Relaxed structures from a DFT study of interstitial Ti in ScAl7N8 (Cm)

They can include metastable forms and reference structures, such as a clean host or a free molecule. Learned potentials proposed many of the starting structures, and made any amorphous part.

A periodic cell (Al28N32Sc4Ti, charge +2, net moment 2 μB), relaxed in DD-RSH-CAM:
65
Lattice="-5.0116 6.3218 5.4805 5.0116 6.3218 -5.4805 -5.0257 6.3218 -5.484" pbc="T T T"
Al -0.127 11.196 -8.124
N -0.58 9.482 -7.473
Al -2.509 9.482 -7.316
Al -2.482 12.695 -7.28
N -0.571 12.723 -7.255
N -2.952 6.312 -5.475
N 1.979 6.366 -5.482
N -3.027 9.482 -5.475
Sc -0.002 9.482 -5.486
N 2.056 9.482 -5.477
Sc -5.025 12.686 -5.472
N -2.952 12.651 -5.475
Sc -5.025 18.921 -5.472
Al 0.063 6.354 -5.437
Al -4.988 9.482 -5.448
N -2.581 15.804 -5.393
Al -2.47 7.886 -4.568
Al -2.47 11.078 -4.568
Al -2.269 14.104 -4.559
N -0.592 7.823 -4.511
Al 2.554 7.939 -4.526
N -5.606 7.969 -4.523
N -5.606 10.995 -4.523
N -0.592 11.14 -4.511
N -5.707 14.331 -4.46
N -5.707 17.276 -4.46
Ti -4.117 15.804 -3.961
N -3.12 4.713 -2.775
Al -5.007 7.927 -2.77
N -3.12 7.87 -2.776
Al -5.007 11.036 -2.77
N -3.12 11.094 -2.776
N -3.12 14.25 -2.775
Al 0.056 4.774 -2.673
N 1.955 4.774 -2.667
Al 0 7.891 -2.744
N 1.917 7.916 -2.709
Al 0 11.072 -2.744
Al -5.138 14.089 -2.643
N -5.585 9.482 -1.974
Al -2.601 9.482 -2.005
Al -2.517 6.318 -1.855
N -0.639 6.333 -1.914
N -0.677 9.482 -1.914
Al -2.517 12.646 -1.856
N -0.639 12.631 -1.914
Al -2.404 3.16 -1.776
N -0.516 3.16 -1.818
Al -7.482 9.482 -1.82
Al -7.493 12.59 -1.8
N -5.583 12.563 -1.774
Al -0.954 9.482 -0.107
Al -4.949 6.288 0.043
N -3.032 6.276 -0.002
Sc -5.103 9.482 -0.007
N -2.877 9.482 -0.036
Al -7.28 11.182 0.922
Al -2.458 4.703 0.954
N -5.434 7.767 1.028
Al -2.603 7.82 0.996
Al -2.603 11.143 0.996
N -5.434 11.197 1.028
N -3.095 4.726 2.771
Al -4.956 7.868 2.807
N -3.057 7.868 2.814

A periodic cell (Al28N32Sc4Ti, charge +1, net moment 3 μB), relaxed in DD-RSH-CAM:
65
Lattice="-5.0116 6.3218 5.4805 5.0116 6.3218 -5.4805 -5.0257 6.3218 -5.484" pbc="T T T"
Al -0.11 11.18 -8.128
N -0.59 9.482 -7.455
Al -2.512 9.482 -7.308
Al -2.477 12.691 -7.28
N -0.568 12.717 -7.258
N -2.93 6.309 -5.472
N 1.965 6.369 -5.484
Al -4.997 9.482 -5.452
N -3.036 9.482 -5.467
Sc 0.004 9.482 -5.483
N 2.062 9.482 -5.483
Sc -5.01 12.73 -5.457
N -2.93 12.655 -5.472
Sc -5.01 18.877 -5.457
Al 0.058 6.357 -5.438
Al -2.469 7.885 -4.565
Al -2.469 11.079 -4.565
Al -2.26 14.122 -4.551
N -0.591 7.827 -4.511
Al 2.559 7.931 -4.536
N -5.6 7.955 -4.538
N -5.6 11.008 -4.538
N -0.591 11.137 -4.511
N -5.773 14.304 -4.426
N -5.773 17.303 -4.426
Ti -4.153 15.804 -4.053
N -3.111 4.723 -2.77
Al -5.002 7.916 -2.782
N -3.121 7.863 -2.779
Al -5.002 11.048 -2.782
N -3.121 11.101 -2.779
N -3.111 14.241 -2.77
Al 0.048 4.781 -2.657
Al -0.003 7.898 -2.742
N 1.921 7.918 -2.713
Al -0.004 11.065 -2.742
N 1.936 4.773 -2.647
Al -5.121 14.106 -2.647
N -5.558 9.482 -2.009
Al -2.623 9.482 -1.995
N -0.714 9.482 -1.951
Al -2.517 6.316 -1.851
N -0.638 6.346 -1.899
Al -2.517 12.648 -1.851
N -0.638 12.617 -1.898
Al -2.422 3.16 -1.803
N -0.528 3.16 -1.818
Al -7.459 9.482 -1.822
Al -7.488 12.594 -1.799
N -5.58 12.569 -1.777
Al -0.922 9.482 -0.114
Al -4.954 6.285 0.042
N -3.046 6.273 -0.004
Sc -5.153 9.482 -0.009
N -2.884 9.482 -0.041
N -7.426 9.482 0.064
Al -2.453 4.71 0.944
Al -7.272 11.163 0.929
N -5.414 7.752 1.044
Al -2.633 7.829 1.003
Al -2.633 11.135 1.003
N -5.414 11.212 1.044
N -3.091 4.724 2.768
Al -4.963 7.861 2.824
N -3.075 7.869 2.834

A periodic cell (Al28N32Sc4Ti, net moment 2 μB), relaxed in DD-RSH-CAM:
65
Lattice="-5.0116 6.3218 5.4805 5.0116 6.3218 -5.4805 -5.0257 6.3218 -5.484" pbc="T T T"
Al -0.102 11.169 -8.098
N -0.568 9.482 -7.4
Al -2.491 9.483 -7.275
Al -2.46 12.687 -7.256
N -0.555 12.714 -7.227
N 1.985 6.363 -5.466
N 2.081 9.482 -5.462
N -2.894 6.311 -5.448
Al 0.085 6.352 -5.425
Al -4.984 9.479 -5.431
N -3.02 9.482 -5.437
Sc 0.021 9.482 -5.436
N -2.9 12.656 -5.445
Sc -4.984 12.794 -5.439
Sc -4.979 18.8 -5.439
N -0.574 7.808 -4.505
N -5.578 7.936 -4.539
Al -2.454 7.885 -4.536
Al 2.585 7.923 -4.518
N -5.579 11.023 -4.539
Al -2.453 11.08 -4.536
N -0.573 11.156 -4.501
Al -2.211 14.106 -4.513
N -5.771 14.31 -4.366
N -5.783 17.306 -4.348
Ti -4.125 15.812 -4.133
N -3.103 4.714 -2.757
N -3.149 7.842 -2.767
Al -5.02 7.911 -2.771
Al -5.019 11.052 -2.771
N -3.147 11.121 -2.766
N -3.103 14.253 -2.758
Al 0.001 7.9 -2.729
N 1.936 7.915 -2.692
Al 0.003 11.06 -2.722
Al 0.066 4.784 -2.626
N 1.945 4.766 -2.613
Al -5.11 14.12 -2.626
N -0.831 9.477 -2.116
N -5.577 9.482 -1.991
Al -2.67 9.481 -1.997
N -0.639 6.346 -1.883
N -0.639 12.618 -1.881
Al -2.413 3.16 -1.787
N -0.519 3.159 -1.799
Al -2.515 6.319 -1.832
Al -7.47 12.6 -1.779
N -5.565 12.575 -1.755
Al -2.515 12.646 -1.831
Al -7.514 9.484 -1.724
Al -0.763 9.494 -0.254
N -3.022 6.281 0.015
Sc -5.131 9.481 0.014
N -2.849 9.485 -0.047
Al -4.924 6.29 0.061
N -7.306 9.48 0.169
Al -2.426 4.718 0.962
Al -2.596 7.862 1.016
Al -2.604 11.107 1.021
Al -7.224 11.181 0.963
N -5.368 7.744 1.075
N -5.369 11.22 1.072
N -3.073 4.729 2.785
Al -4.942 7.857 2.856
N -3.061 7.878 2.862

A periodic cell (Al28N32Sc4Ti, charge -1, net moment 1 μB), relaxed in DD-RSH-CAM:
65
Lattice="-5.0116 6.3218 5.4805 5.0116 6.3218 -5.4805 -5.0257 6.3218 -5.484" pbc="T T T"
Al -0.018 11.067 -8.267
N -0.684 9.621 -7.345
Al -2.518 12.658 -7.303
N -0.531 12.66 -7.319
Al -2.584 15.818 -7.335
Al -2.511 9.617 -7.231
N -3.309 12.466 -5.67
N -3.266 16.006 -5.615
N 1.944 6.32 -5.458
Sc -0.036 9.541 -5.461
N 2.028 9.501 -5.464
N -3.05 6.348 -5.446
Al -0.006 6.298 -5.446
Al -4.995 9.512 -5.397
N -3.064 9.506 -5.405
Al 2.503 7.92 -4.558
N -0.622 7.843 -4.549
Al -2.51 7.907 -4.548
N -5.644 7.989 -4.512
Al -2.664 11.164 -4.542
N -0.625 11.331 -4.531
Ti -3.19 14.249 -4.502
N -5.631 14.37 -4.479
N -5.703 17.354 -4.517
N -5.613 10.938 -4.412
Al -1.178 13.153 -3.939
N -3.128 4.718 -2.77
Al 0.021 4.795 -2.769
N 1.906 4.768 -2.765
Al 0 7.914 -2.787
N 1.896 7.914 -2.757
Al -5.04 7.939 -2.745
N -3.134 7.918 -2.747
Al -5.05 11.015 -2.656
N -3.165 11.042 -2.692
Al 0.025 11.087 -2.743
Al -5.245 14.291 -2.626
N -3.407 14.3 -2.429
N -0.644 6.362 -2.072
N -0.655 12.761 -2.056
Al -2.468 6.306 -2.001
Al -2.471 3.144 -1.854
N -5.714 9.448 -1.887
N -0.623 9.522 -1.905
Al -2.688 12.699 -1.866
N -0.495 3.224 -1.767
Al -2.547 9.491 -1.818
N -5.618 12.596 -1.772
Al -7.473 12.621 -1.75
Al -4.612 6.223 -0.188
N -2.746 6.185 -0.134
Sc -0.299 6.306 -0.055
N -3.02 9.504 -0.025
Al -0.139 9.559 -0.029
Sc -0.09 12.658 -0.04
Sc -5.314 9.289 0.126
Al -2.555 11.034 0.912
Al -7.545 11.061 0.908
Al -2.419 4.666 0.961
Al -2.665 7.929 0.957
N -5.647 11.126 0.962
N -4.58 7.586 1.077
N -3.115 4.794 2.723
Al -4.69 8.048 2.917
N -2.856 7.96 2.959

A periodic cell (Al28N32Sc4Ti, charge -2), relaxed in DD-RSH-CAM:
65
Lattice="-5.0116 6.3218 5.4805 5.0116 6.3218 -5.4805 -5.0257 6.3218 -5.484" pbc="T T T"
Al -0.047 11.017 -8.151
N -0.703 9.454 -7.401
Al -2.578 9.476 -7.35
Al 2.455 9.495 -7.313
N -0.629 12.591 -7.271
Al -2.482 12.619 -7.248
N -3.258 9.679 -5.624
N 2.003 9.508 -5.528
Al -0.006 12.611 -5.473
N -3.056 12.666 -5.458
N -3.065 15.828 -5.412
Al -4.996 15.855 -5.408
Sc -0.436 9.217 -5.349
N -5.707 11.027 -4.55
Al -2.527 11.06 -4.581
Al -2.509 14.229 -4.569
Ti -3.15 7.93 -4.523
Al 2.337 7.945 -4.54
N -5.632 8.052 -4.497
N -0.636 11.128 -4.537
N -5.651 14.323 -4.54
N 0.468 7.591 -4.407
N -5.639 17.264 -4.418
Al -1.183 6.877 -4.016
Al 0.012 4.78 -2.771
N 1.883 4.787 -2.776
N -3.135 11.035 -2.793
Al -5.032 11.059 -2.823
Al 0.028 11.131 -2.789
N -3.138 14.244 -2.772
Al -5.045 14.268 -2.772
N -3.171 4.722 -2.711
Al -5.275 7.967 -2.644
Al 0.295 8.058 -2.593
N 2.147 7.968 -2.519
N -3.455 7.972 -2.445
N -0.652 6.435 -2.065
N -0.665 12.694 -2.099
Al -2.488 12.624 -2.024
N -0.627 3.203 -1.933
Al -2.674 6.39 -1.916
Al -2.454 9.443 -1.927
N -5.714 9.628 -1.892
N -5.525 12.648 -1.904
Al -7.541 9.636 -1.764
N -0.483 9.568 -1.769
Al -7.502 12.706 -1.778
N -8.388 12.42 -0.203
N -2.766 12.502 -0.162
Al -4.646 12.58 -0.223
Al -0.141 3.235 -0.056
Sc -0.095 6.339 -0.053
Sc -0.334 12.627 -0.075
N -3.067 6.322 -0.01
Sc -5.044 9.543 -0.018
N -2.983 9.496 -0.027
Al -2.565 4.715 0.893
N -5.633 7.845 0.9
Al -2.514 7.922 0.893
Al -2.441 10.983 0.935
Al -7.675 11.173 0.926
N -5.642 11.332 0.919
N -3.099 4.798 2.703
Al -5.019 7.916 2.668
N -3.126 7.916 2.696

A periodic cell (Al28N32Sc4Ti, charge -3, net moment 1 μB), relaxed in DD-RSH-CAM:
65
Lattice="-5.0116 6.3218 5.4805 5.0116 6.3218 -5.4805 -5.0257 6.3218 -5.484" pbc="T T T"
Sc -0.021 12.635 -10.926
Al -0.016 11.077 -8.155
N -0.737 9.579 -7.311
Al -2.518 12.675 -7.284
N -0.57 12.697 -7.286
Al -2.603 15.85 -7.345
Al -2.584 9.539 -7.24
N -3.329 16.106 -5.652
N 2.215 9.396 -5.514
Sc 0.076 9.722 -5.458
N -3.123 12.516 -5.519
N 1.923 6.311 -5.427
N -2.977 6.354 -5.436
Al -0.017 6.354 -5.441
N -3.185 9.435 -5.434
Al -1.359 13.061 -4.696
Al -2.478 7.93 -4.557
N -0.598 7.907 -4.542
Al 2.536 7.883 -4.542
N -5.625 7.952 -4.458
Al -2.8 10.98 -4.476
N -5.586 10.956 -4.427
N -0.97 11.227 -4.381
N -5.568 14.431 -4.421
Ti -3.142 14.518 -4.387
N -5.72 17.368 -4.43
N -3.093 4.761 -2.757
Al 0.04 4.766 -2.778
Al 0.015 7.956 -2.795
N 1.911 4.769 -2.712
Al -5.039 7.943 -2.703
N -3.113 7.939 -2.741
N 1.903 7.931 -2.741
Al -0.088 11.132 -2.747
Al -5.096 11.049 -2.643
N -3.229 11.062 -2.626
Al -5.225 14.295 -2.589
N -3.382 14.254 -2.42
N -0.515 6.364 -2.07
Al -2.343 6.357 -2.014
Al -2.402 3.129 -1.901
N -5.727 9.482 -1.877
N -0.656 9.517 -1.856
N -0.682 12.693 -1.888
N -0.481 3.187 -1.823
Al -2.56 9.503 -1.779
Al -7.537 12.637 -1.791
N -5.67 12.628 -1.776
Al -2.606 12.685 -1.815
Al -4.317 5.983 -0.246
N -2.449 6.381 -0.157
Sc -0.213 6.383 0.001
N -3.034 9.515 0.023
Al -0.18 9.603 0.005
Al -0.08 3.143 0.056
Sc -5.314 9.26 0.14
Al -2.458 4.686 0.849
N -4.625 7.407 0.911
Al -2.68 7.916 0.948
Al -7.483 11.056 0.922
N -5.598 11.153 0.944
Al -2.561 11.05 0.961
N -3.163 4.794 2.675
Al -4.95 7.884 2.733
N -3.018 7.929 2.885

A periodic cell (Al28N32Sc4Ti, charge -4), relaxed in DD-RSH-CAM:
65
Lattice="-5.0116 6.3218 5.4805 5.0116 6.3218 -5.4805 -5.0257 6.3218 -5.484" pbc="T T T"
Sc -0.01 12.62 -10.896
Al -0.017 11.073 -8.159
N -0.764 9.593 -7.312
N -0.547 12.689 -7.313
Al -2.59 15.822 -7.311
Al -2.604 9.555 -7.239
Al -2.496 12.705 -7.245
N -3.343 16.124 -5.638
Al 0 6.347 -5.458
N 1.936 6.311 -5.455
N 2.226 9.4 -5.507
Sc 0.092 9.707 -5.479
N -3.178 12.466 -5.534
N -2.968 6.358 -5.428
N -3.182 9.438 -5.424
Al -1.376 13.109 -4.652
Al -2.47 7.933 -4.558
N -0.59 7.903 -4.551
Al 2.54 7.876 -4.551
N -5.623 7.958 -4.46
Al -2.78 10.995 -4.476
N -5.6 10.956 -4.423
N -0.943 11.236 -4.401
N -5.555 14.423 -4.424
Ti -3.127 14.486 -4.375
N -5.729 17.352 -4.426
N -3.091 4.766 -2.761
Al 0.042 4.773 -2.784
Al 0.015 7.95 -2.801
N 1.908 4.788 -2.717
Al -5.034 7.944 -2.707
N -3.109 7.943 -2.745
N 1.899 7.929 -2.747
Al -0.073 11.126 -2.749
Al -5.091 11.053 -2.649
N -3.224 11.06 -2.633
Al -5.252 14.307 -2.587
N -3.435 14.302 -2.376
N -0.536 6.365 -2.081
Al -2.36 6.358 -2.007
Al -2.4 3.136 -1.904
N -5.714 9.487 -1.89
N -0.654 9.51 -1.865
Al -2.569 12.728 -1.907
N -0.635 12.667 -1.852
N -0.475 3.196 -1.812
Al -2.558 9.508 -1.78
Al -7.546 12.632 -1.787
N -5.68 12.626 -1.781
Al -4.35 5.972 -0.231
N -2.461 6.373 -0.154
Sc -0.226 6.373 -0.009
N -3.02 9.509 0.018
Al -0.178 9.6 0.003
Al -0.078 3.15 0.064
Sc -5.344 9.234 0.128
Al -2.462 4.684 0.859
N -4.608 7.404 0.928
Al -2.698 7.911 0.948
Al -7.479 11.055 0.924
N -5.594 11.148 0.935
Al -2.567 11.054 0.951
N -3.156 4.781 2.682
Al -4.966 7.875 2.738
N -3.015 7.933 2.895

A periodic cell (Al28N32Sc4Ti, net moment 4 μB), relaxed in DD-RSH-CAM:
65
Lattice="-5.0116 6.3218 5.4805 5.0116 6.3218 -5.4805 -5.0257 6.3218 -5.484" pbc="T T T"
Al -0.082 11.056 -8.113
N -0.664 9.482 -7.282
Al -2.434 12.666 -7.27
N -0.529 12.663 -7.267
Al -2.537 9.482 -7.238
N -2.862 6.346 -5.467
N 1.969 6.368 -5.464
N 2.109 9.482 -5.464
N -2.862 12.618 -5.467
Al 0.066 6.376 -5.43
Al -5.005 9.482 -5.418
N -3.063 9.482 -5.407
Sc 0.046 9.482 -5.402
Sc -4.949 12.812 -5.421
Sc -4.949 18.797 -5.421
N -0.572 7.825 -4.463
N -5.578 7.921 -4.534
Al -2.448 7.897 -4.538
Al 2.59 7.916 -4.524
N -5.578 11.044 -4.534
Al -2.448 11.067 -4.538
N -0.572 11.14 -4.463
Al -2.224 14.097 -4.548
N -5.804 14.351 -4.376
N -5.804 17.257 -4.376
Ti -4.059 15.804 -4.347
N -3.095 4.701 -2.767
N -3.118 7.843 -2.763
Al -4.99 7.883 -2.777
Al -4.99 11.082 -2.778
N -3.118 11.122 -2.763
N -3.095 14.263 -2.767
Al 0.009 7.902 -2.696
N 1.95 7.911 -2.694
Al 0.009 11.063 -2.696
Al 0.052 4.788 -2.621
N 1.927 4.765 -2.613
Al -5.093 14.23 -2.632
N -5.511 9.482 -2.027
Al -2.667 9.482 -1.998
N -0.774 9.482 -1.975
N -0.63 6.349 -1.853
N -0.63 12.615 -1.853
Al -2.421 3.16 -1.806
N -0.524 3.16 -1.797
Al -2.513 6.306 -1.828
Al -7.419 9.482 -1.811
Al -7.445 12.62 -1.79
N -5.54 12.624 -1.786
Al -2.513 12.658 -1.828
Al -0.985 9.482 -0.13
N -3.043 6.275 0.016
Sc -5.148 9.482 0.001
N -2.911 9.482 -0.039
Al -4.946 6.267 0.051
N -7.282 9.482 0.063
Al -7.235 11.19 0.932
Al -2.421 4.727 0.956
Al -2.649 7.837 1.036
Al -2.649 11.128 1.036
N -5.376 7.736 1.069
N -5.376 11.229 1.069
N -3.061 4.731 2.786
Al -4.96 7.855 2.86
N -3.085 7.878 2.867

A periodic cell (Al28N32Sc4Ti, charge -2, net moment 2 μB), relaxed in DD-RSH-CAM:
65
Lattice="-5.0116 6.3218 5.4805 5.0116 6.3218 -5.4805 -5.0257 6.3218 -5.484" pbc="T T T"
Al -0.052 11.008 -8.145
N -0.725 9.438 -7.383
Al -2.601 9.492 -7.35
Al 2.456 9.466 -7.303
N -0.62 12.6 -7.272
Al -2.477 12.635 -7.246
N -3.281 9.691 -5.632
N 1.971 9.488 -5.52
Al -0.001 12.623 -5.474
N -3.057 12.675 -5.46
Sc -0.327 9.273 -5.363
Al -4.985 15.849 -5.41
N -3.064 15.844 -5.406
Al -2.541 11.064 -4.594
Al -2.514 14.239 -4.567
Ti -3.23 7.881 -4.509
Al 2.345 7.926 -4.532
N -5.679 8.064 -4.492
N -5.707 11.031 -4.548
N -0.642 11.131 -4.541
N -5.646 14.319 -4.538
N 0.427 7.58 -4.425
N -5.617 17.266 -4.423
Al -1.193 6.823 -3.956
Al 0.023 4.767 -2.766
N 1.896 4.799 -2.769
Al -5.033 11.062 -2.818
N -3.13 11.052 -2.789
Al 0.022 11.13 -2.791
N -3.139 14.228 -2.766
Al -5.044 14.264 -2.769
N -3.201 4.648 -2.671
Al -5.238 7.972 -2.655
Al 0.295 8.056 -2.589
N 2.127 7.971 -2.525
N -3.427 8.047 -2.382
N -0.643 6.44 -2.074
N -0.648 12.693 -2.089
Al -2.726 6.38 -1.983
Al -2.467 12.629 -2.014
N -0.625 3.193 -1.924
Al -2.469 9.495 -1.855
N -5.719 9.632 -1.893
Al -7.524 12.65 -1.893
N -5.54 12.658 -1.883
Al -7.542 9.634 -1.762
N -0.493 9.567 -1.775
N -8.322 12.412 -0.314
Al -4.626 12.545 -0.211
N -2.758 12.51 -0.157
Sc -0.102 6.34 -0.071
Sc -0.269 12.637 -0.059
Al -0.135 3.225 -0.047
N -3.066 6.323 -0.028
Sc -5.05 9.542 -0.016
N -2.981 9.525 0.011
Al -2.562 4.708 0.86
N -5.636 7.844 0.907
Al -2.513 7.926 0.878
Al -2.423 11.006 0.947
N -5.614 11.321 0.924
Al -7.712 11.239 0.96
N -3.11 4.763 2.652
Al -5.013 7.915 2.67
N -3.118 7.918 2.678

A periodic cell (Al28N32Sc4Ti, charge -3, net moment 1 μB), relaxed in DD-RSH-CAM:
65
Lattice="-5.0116 6.3218 5.4805 5.0116 6.3218 -5.4805 -5.0257 6.3218 -5.484" pbc="T T T"
Sc -0.022 12.619 -10.929
Al -0.015 11.072 -8.157
N -0.727 9.586 -7.292
Al -2.514 12.674 -7.276
N -0.553 12.697 -7.293
Al -2.606 15.845 -7.312
Al -2.571 9.547 -7.237
N -3.323 16.191 -5.63
N 2.206 9.4 -5.475
N -3.106 12.464 -5.527
Al -0.022 6.341 -5.432
N 1.914 6.307 -5.428
N -2.978 6.397 -5.442
N -3.193 9.436 -5.442
Sc 0.069 9.726 -5.433
Al -1.354 13.065 -4.691
Al -2.476 7.947 -4.555
N -5.626 7.945 -4.474
N -0.596 7.898 -4.529
Al 2.535 7.872 -4.533
Al -2.796 10.971 -4.474
Ti -3.265 14.438 -4.491
N -5.583 10.956 -4.448
N -0.963 11.231 -4.366
N -5.625 14.44 -4.389
N -5.725 17.362 -4.429
Al 0.034 4.75 -2.785
N -3.078 4.756 -2.764
Al 0.027 7.944 -2.776
N 1.903 4.761 -2.72
Al -5.037 7.939 -2.72
N -3.111 7.941 -2.743
N 1.911 7.929 -2.74
Al -5.09 11.053 -2.662
Al -0.082 11.129 -2.736
N -3.225 11.063 -2.628
Al -5.209 14.298 -2.577
N -3.367 14.294 -2.433
N -0.518 6.343 -2.078
Al -2.343 6.358 -2.013
N -0.526 3.152 -1.873
N -5.717 9.482 -1.891
N -0.649 9.512 -1.853
N -0.69 12.692 -1.89
Al -2.454 3.145 -1.833
Al -2.552 9.507 -1.784
Al -7.52 12.64 -1.788
N -5.656 12.623 -1.77
Al -2.622 12.706 -1.824
Al -4.305 5.998 -0.243
N -2.444 6.387 -0.159
Al -0.089 3.134 0.038
Sc -0.221 6.398 -0.013
N -3.039 9.517 0.013
Al -0.163 9.59 0
Sc -5.259 9.257 0.09
Al -2.454 4.696 0.866
N -4.62 7.417 0.93
Al -7.507 11.127 0.904
N -5.625 11.114 0.944
Al -2.646 7.927 0.959
Al -2.559 11.047 0.957
N -3.155 4.799 2.685
Al -4.899 7.853 2.759
N -3.004 7.932 2.9

A periodic cell (Al28N32Sc4Ti, charge -1, atomic moments summing to 0.7 μB), relaxed in r2SCAN:
65
Lattice="-5.0116 6.3218 5.4805 5.0116 6.3218 -5.4805 -5.0257 6.3218 -5.484" pbc="T T T"
Al -0.032 11.017 -8.133
N -0.7 9.45 -7.382
Al -2.575 9.497 -7.344
Al 2.462 9.49 -7.294
N -0.607 12.593 -7.252
Al -2.467 12.616 -7.232
N -3.243 9.67 -5.61
N 1.977 9.505 -5.507
Al -0.003 12.618 -5.446
N -3.046 12.665 -5.445
Al -4.993 15.835 -5.401
N -3.064 15.826 -5.407
Sc -0.364 9.269 -5.345
Al -2.527 11.061 -4.567
Ti -3.182 7.914 -4.483
Al 2.345 7.931 -4.526
N -5.647 8.066 -4.473
N -5.704 11.024 -4.515
N -0.635 11.133 -4.511
Al -2.507 14.227 -4.549
N -5.643 14.315 -4.514
N 0.434 7.578 -4.397
N -5.611 17.253 -4.406
Al -1.188 6.845 -3.949
N 1.89 4.794 -2.762
N -3.125 11.039 -2.768
Al -5.024 11.071 -2.787
Al 0.028 11.119 -2.765
N -3.157 4.725 -2.695
Al 0.016 4.77 -2.743
N -3.13 14.241 -2.749
Al -5.034 14.261 -2.748
Al -5.264 7.962 -2.625
Al 0.314 8.05 -2.565
N 2.16 7.958 -2.52
N -3.412 7.969 -2.444
N -0.671 6.442 -2.064
N -0.638 12.689 -2.074
Al -2.465 12.629 -1.999
N -0.622 3.202 -1.902
Al -2.678 6.37 -1.857
Al -2.464 9.465 -1.868
N -5.69 9.62 -1.868
N -0.495 9.552 -1.767
Al -7.519 12.669 -1.821
N -5.543 12.661 -1.847
Al -7.521 9.619 -1.75
N -8.303 12.48 -0.175
Al -4.622 12.547 -0.193
N -2.749 12.508 -0.133
Al -0.129 3.235 -0.031
N -3.068 6.32 0.024
Sc -0.092 6.333 -0.044
Sc -5.047 9.547 0.025
N -2.974 9.494 0.001
Sc -0.305 12.632 -0.045
Al -2.56 4.707 0.914
N -5.632 7.838 0.932
Al -2.506 7.918 0.919
Al -7.667 11.154 0.938
Al -2.42 10.987 0.955
N -5.653 11.341 0.952
N -3.099 4.777 2.724
Al -5.007 7.921 2.696
N -3.111 7.916 2.72

A periodic cell (Al28N32Sc4Ti, charge -3, atomic moments summing to 0.6 μB), relaxed in r2SCAN:
65
Lattice="-5.0116 6.3218 5.4805 5.0116 6.3218 -5.4805 -5.0257 6.3218 -5.484" pbc="T T T"
Al -0.08 11.05 -8.124
Al -2.597 9.53 -7.357
N -0.716 9.481 -7.368
Al 2.449 9.502 -7.258
Al -2.524 12.634 -7.272
N -0.655 12.626 -7.256
Al -2.583 15.866 -7.239
N -3.319 9.779 -5.653
Sc 4.794 6.383 -5.481
N 1.983 9.516 -5.458
Sc -5.033 12.63 -5.45
N -2.972 12.676 -5.437
N -3.19 15.759 -5.438
Sc -0.32 9.258 -5.341
Al -1.362 6.749 -4.668
N 0.386 7.405 -4.555
Al -2.473 11.06 -4.555
Al -2.478 14.255 -4.558
Al 2.335 7.917 -4.531
N -0.59 11.156 -4.532
N -5.622 14.274 -4.455
N -5.587 8.118 -4.416
Ti -3.167 8.19 -4.401
N -5.72 11.043 -4.423
N -5.587 17.274 -4.426
Al -0.083 4.805 -2.752
N 1.848 4.795 -2.808
N -3.094 11.081 -2.755
Al 0.044 11.089 -2.777
Al 0.077 7.885 -2.738
Al -5.024 11.082 -2.668
Al -5.032 14.263 -2.7
N -3.112 14.262 -2.742
N -3.222 4.741 -2.629
N 2.004 7.93 -2.59
Al -5.232 7.972 -2.588
N -3.384 7.933 -2.422
N -0.518 12.685 -2.074
Al -2.349 12.679 -2.01
N -0.653 3.198 -1.858
N -0.689 6.372 -1.903
Al -2.403 9.451 -1.91
Al -2.605 6.363 -1.815
N -0.482 9.505 -1.837
N -5.747 9.582 -1.831
Al -7.526 12.677 -1.798
N -5.581 12.699 -1.794
Al -4.334 12.291 -0.236
N -2.463 12.697 -0.156
Al -0.184 3.282 0.002
Al -5.029 6.353 0.04
N -2.774 9.394 -0.041
Al -0.088 9.463 0.048
Sc -4.922 9.711 0.017
N -8.127 12.531 -0.03
N -3.091 6.309 0.053
Al -2.459 11.01 0.847
N -5.611 7.902 0.943
Al -2.472 7.877 0.937
Al -2.564 4.728 0.963
Al -7.811 10.98 1
N -5.974 11.235 1.089
N -3.107 7.929 2.74
Al -4.997 7.957 2.688
N -3.098 4.776 2.773
